Relaxed surfaces of RbBa2La18Cu32Au6 (R-3m)

Miller indices refer to the conventional cell with roughly a = 4.4 Å, c = 246.0 Å. A slab's termination, or an adsorbate's site, needn't be the most stable one. Unless it was free, the lattice is the bulk crystal's, which may come from another functional.

A (0001) slab with Ba2Cu26La12 beyond the crystal's formula (Au6Ba4Cu58La30Rb), relaxed in r2SCAN:
99
Lattice="4.3895 0 0 -2.1947 3.8014 0 0 0 146.8572" pbc="T T F"
Ba 0 0 7.78
Cu 2.195 1.267 9.838
Cu 0 2.534 9.837
La 0 0 11.705
Cu 2.195 1.267 13.577
Cu 0 2.534 13.577
La 0 0 15.459
Cu 2.195 1.267 17.338
Cu 0 2.534 17.338
La 0 0 19.224
Cu 2.195 1.267 21.114
Cu 0 2.534 21.114
La 0 0 22.992
Cu 2.195 1.267 24.877
Cu 0 2.534 24.877
La 0 0 26.763
Cu 2.195 1.267 28.647
Cu 0 2.534 28.646
La 0 0 30.528
Cu 2.195 1.267 32.41
Cu 0 2.534 32.41
La 0 0 34.294
Cu 2.195 1.267 36.177
Cu 0 2.534 36.177
La 0 0 38.059
Cu 2.195 1.267 39.94
Cu 0 2.534 39.94
La 0 0 41.823
Cu 2.195 1.267 43.707
Cu 0 2.534 43.707
La 0 0 45.589
Cu 2.195 1.267 47.47
Cu 0 2.534 47.47
La 0 0 49.353
Cu 2.195 1.267 51.241
Cu 0 2.534 51.242
La 0 0 53.124
Cu 2.195 1.267 54.998
Cu 0 2.534 55.006
La 0 0 56.881
Au 2.195 1.267 58.897
Cu 0 2.534 58.876
La 0 0 60.891
Cu 2.195 1.267 62.886
Au 0 2.534 62.893
La 0 0 64.87
Au 2.195 1.267 66.855
Cu 0 2.534 66.851
Ba 0 0 69.039
Rb 2.195 1.267 73.429
Ba 0 2.534 77.819
Cu 0 0 80.006
Au 2.195 1.267 80.002
La 0 2.534 81.987
Au 0 0 83.964
Cu 2.195 1.267 83.971
La 0 2.534 85.967
Cu 0 0 87.981
Au 2.195 1.267 87.96
La 0 2.534 89.976
Cu 0 0 91.852
Cu 2.195 1.267 91.859
La 0 2.534 93.733
Cu 0 0 95.616
Cu 2.195 1.267 95.616
La 0 2.534 97.504
Cu 0 0 99.387
Cu 2.195 1.267 99.387
La 0 2.534 101.268
Cu 2.195 1.267 103.15
Cu 0 0 103.15
La 0 2.534 105.034
Cu 0 0 106.918
Cu 2.195 1.267 106.917
La 0 2.534 108.798
Cu 0 0 110.68
Cu 2.195 1.267 110.68
La 0 2.534 112.563
Cu 0 0 114.447
Cu 2.195 1.267 114.448
La 0 2.534 116.329
Cu 0 0 118.211
Cu 2.195 1.267 118.211
La 0 2.534 120.094
Cu 0 0 121.98
Cu 2.195 1.267 121.98
La 0 2.534 123.865
Cu 0 0 125.743
Cu 2.195 1.267 125.743
La 0 2.534 127.633
Cu 0 0 129.519
Cu 2.195 1.267 129.519
La 0 2.534 131.398
Cu 0 0 133.28
Cu 2.195 1.267 133.28
La 0 2.534 135.152
Cu 0 0 137.02
Cu 2.195 1.267 137.02
Ba 0 2.534 139.077

A (0001) slab with Ba2Cu22La10 beyond the crystal's formula (Au6Ba4Cu54La28Rb), relaxed in r2SCAN:
93
Lattice="4.3895 0 0 -2.1947 3.8014 0 0 0 139.3331" pbc="T T F"
Ba 0 0 7.691
Cu 2.195 1.267 9.754
Cu 0 2.534 9.754
La 0 0 11.62
Cu 2.195 1.267 13.492
Cu 0 2.534 13.492
La 0 0 15.375
Cu 2.195 1.267 17.253
Cu 0 2.534 17.253
La 0 0 19.139
Cu 2.195 1.267 21.029
Cu 0 2.534 21.029
La 0 0 22.909
Cu 2.195 1.267 24.794
Cu 0 2.534 24.794
La 0 0 26.681
Cu 2.195 1.267 28.565
Cu 0 2.534 28.565
La 0 0 30.45
Cu 2.195 1.267 32.333
Cu 0 2.534 32.333
La 0 0 34.22
Cu 2.195 1.267 36.104
Cu 0 2.534 36.104
La 0 0 37.989
Cu 2.195 1.267 39.875
Cu 0 2.534 39.875
La 0 0 41.76
Cu 2.195 1.267 43.645
Cu 0 2.534 43.645
La 0 0 45.53
Cu 2.195 1.267 47.42
Cu 0 2.534 47.42
La 0 0 49.305
Cu 2.195 1.267 51.182
Cu 0 2.534 51.19
La 0 0 53.068
Au 2.195 1.267 55.087
Cu 0 2.534 55.066
La 0 0 57.083
Cu 2.195 1.267 59.081
Au 0 2.534 59.088
La 0 0 61.068
Cu 0 2.534 63.049
Au 2.195 1.267 63.058
Ba 0 0 65.243
Rb 2.195 1.267 69.667
Ba 0 2.534 74.09
Cu 0 0 76.284
Au 2.195 1.267 76.275
La 0 2.534 78.265
Au 0 0 80.245
Cu 2.195 1.267 80.252
La 0 2.534 82.25
Au 2.195 1.267 84.246
Cu 0 0 84.268
La 0 2.534 86.265
Cu 0 0 88.143
Cu 2.195 1.267 88.151
La 0 2.534 90.028
Cu 0 0 91.913
Cu 2.195 1.267 91.913
La 0 2.534 93.803
Cu 0 0 95.688
Cu 2.195 1.267 95.688
La 0 2.534 97.573
Cu 0 0 99.458
Cu 2.195 1.267 99.458
La 0 2.534 101.344
Cu 0 0 103.229
Cu 2.195 1.267 103.229
La 0 2.534 105.113
Cu 0 0 107
Cu 2.195 1.267 107
La 0 2.534 108.883
Cu 0 0 110.768
Cu 2.195 1.267 110.768
La 0 2.534 112.652
Cu 0 0 114.539
Cu 2.195 1.267 114.539
La 0 2.534 116.425
Cu 0 0 118.304
Cu 2.195 1.267 118.304
La 0 2.534 120.194
Cu 0 0 122.08
Cu 2.195 1.267 122.08
La 0 2.534 123.958
Cu 0 0 125.841
Cu 2.195 1.267 125.841
La 0 2.534 127.713
Cu 0 0 129.579
Cu 2.195 1.267 129.579
Ba 0 2.534 131.642

A (0001) slab with Ba2Cu18La8 beyond the crystal's formula (Au6Ba4Cu50La26Rb), relaxed in r2SCAN:
87
Lattice="4.3895 0 0 -2.1947 3.8014 0 0 0 131.7788" pbc="T T F"
Ba 0 0 7.702
Cu 2.195 1.267 9.77
Cu 0 2.534 9.77
La 0 0 11.636
Cu 2.195 1.267 13.509
Cu 0 2.534 13.509
La 0 0 15.394
Cu 2.195 1.267 17.274
Cu 0 2.534 17.274
La 0 0 19.162
Cu 2.195 1.267 21.053
Cu 0 2.534 21.053
La 0 0 22.936
Cu 2.195 1.267 24.823
Cu 0 2.534 24.823
La 0 0 26.713
Cu 2.195 1.267 28.6
Cu 0 2.534 28.6
La 0 0 30.487
Cu 2.195 1.267 32.371
Cu 0 2.534 32.371
La 0 0 34.261
Cu 2.195 1.267 36.149
Cu 0 2.534 36.148
La 0 0 38.034
Cu 2.195 1.267 39.919
Cu 0 2.534 39.919
La 0 0 41.806
Cu 2.195 1.267 43.697
Cu 0 2.534 43.697
La 0 0 45.582
Cu 2.195 1.267 47.458
Cu 0 2.534 47.466
La 0 0 49.343
Cu 0 2.534 51.34
Au 2.195 1.267 51.361
La 0 0 53.355
Cu 2.195 1.267 55.351
Au 0 2.534 55.358
La 0 0 57.336
Au 2.195 1.267 59.323
Cu 0 2.534 59.317
Ba 0 0 61.506
Rb 2.195 1.267 65.889
Ba 0 2.534 70.273
Cu 0 0 72.462
Au 2.195 1.267 72.456
La 0 2.534 74.443
Au 0 0 76.42
Cu 2.195 1.267 76.427
La 0 2.534 78.424
Cu 0 0 80.439
Au 2.195 1.267 80.418
La 0 2.534 82.435
Cu 0 0 84.313
Cu 2.195 1.267 84.32
La 0 2.534 86.197
Cu 0 0 88.081
Cu 2.195 1.267 88.082
La 0 2.534 89.973
Cu 0 0 91.86
Cu 2.195 1.267 91.859
La 0 2.534 93.744
Cu 0 0 95.63
Cu 2.195 1.267 95.63
La 0 2.534 97.518
Cu 0 0 99.408
Cu 2.195 1.267 99.407
La 0 2.534 101.292
Cu 0 0 103.179
Cu 2.195 1.267 103.179
La 0 2.534 105.066
Cu 0 0 106.956
Cu 2.195 1.267 106.956
La 0 2.534 108.843
Cu 0 0 110.725
Cu 2.195 1.267 110.725
La 0 2.534 112.617
Cu 0 0 114.505
Cu 2.195 1.267 114.505
La 0 2.534 116.385
Cu 0 0 118.269
Cu 2.195 1.267 118.269
La 0 2.534 120.143
Cu 0 0 122.009
Cu 2.195 1.267 122.009
Ba 0 2.534 124.076

A (0001) slab with Au6Ba4Cu14La8Rb beyond the crystal's formula (Au12Ba6Cu46La26Rb2), relaxed in r2SCAN:
92
Lattice="4.3895 0 0 -2.1947 3.8014 0 0 0 145.923" pbc="T T F"
Ba 0 0 7.885
Cu 2.195 1.267 9.949
Cu 0 2.534 9.949
La 0 0 11.814
Cu 2.195 1.267 13.674
Cu 0 2.534 13.682
La 0 0 15.555
Cu 0 2.534 17.547
Au 2.195 1.267 17.565
La 0 0 19.557
Cu 2.195 1.267 21.554
Au 0 2.534 21.559
La 0 0 23.532
Au 2.195 1.267 25.515
Cu 0 2.534 25.513
Ba 0 0 27.697
Rb 2.195 1.267 32.05
Ba 0 2.534 36.403
Cu 0 0 38.587
Au 2.195 1.267 38.583
La 0 2.534 40.565
Au 0 0 42.54
Cu 2.195 1.267 42.545
La 0 2.534 44.538
Cu 0 0 46.549
Au 2.195 1.267 46.528
La 0 2.534 48.541
Cu 0 0 50.413
Cu 2.195 1.267 50.421
La 0 2.534 52.291
Cu 0 0 54.17
Cu 2.195 1.267 54.17
La 0 2.534 56.054
Cu 0 0 57.933
Cu 2.195 1.267 57.933
La 0 2.534 59.81
Cu 0 0 61.689
Cu 2.195 1.267 61.689
La 0 2.534 63.569
Cu 0 0 65.448
Cu 2.195 1.267 65.448
La 0 2.534 67.326
Cu 0 0 69.204
Cu 2.195 1.267 69.204
La 0 2.534 71.083
Cu 0 0 72.961
Cu 2.195 1.267 72.961
La 0 2.534 74.84
Cu 0 0 76.719
Cu 2.195 1.267 76.718
La 0 2.534 78.597
Cu 0 0 80.475
Cu 2.195 1.267 80.475
La 0 2.534 82.354
Cu 0 0 84.234
Cu 2.195 1.267 84.234
La 0 2.534 86.113
Cu 0 0 87.99
Cu 2.195 1.267 87.99
La 0 2.534 89.869
Cu 0 0 91.753
Cu 2.195 1.267 91.753
La 0 2.534 93.632
Cu 0 0 95.502
Cu 2.195 1.267 95.51
La 0 2.534 97.382
Au 0 0 99.395
Cu 2.195 1.267 99.374
La 0 2.534 101.385
Cu 0 0 103.378
Au 2.195 1.267 103.383
La 0 2.534 105.358
Au 0 0 107.34
Cu 2.195 1.267 107.336
Ba 0 2.534 109.52
Rb 0 0 113.873
Ba 2.195 1.267 118.226
Au 0 0 120.408
Cu 0 2.534 120.41
La 2.195 1.267 122.391
Cu 0 0 124.369
Au 0 2.534 124.363
La 2.195 1.267 126.366
Au 0 0 128.358
Cu 0 2.534 128.376
La 2.195 1.267 130.368
Cu 0 0 132.249
Cu 0 2.534 132.241
La 2.195 1.267 134.109
Cu 0 0 135.974
Cu 0 2.534 135.973
Ba 2.195 1.267 138.038
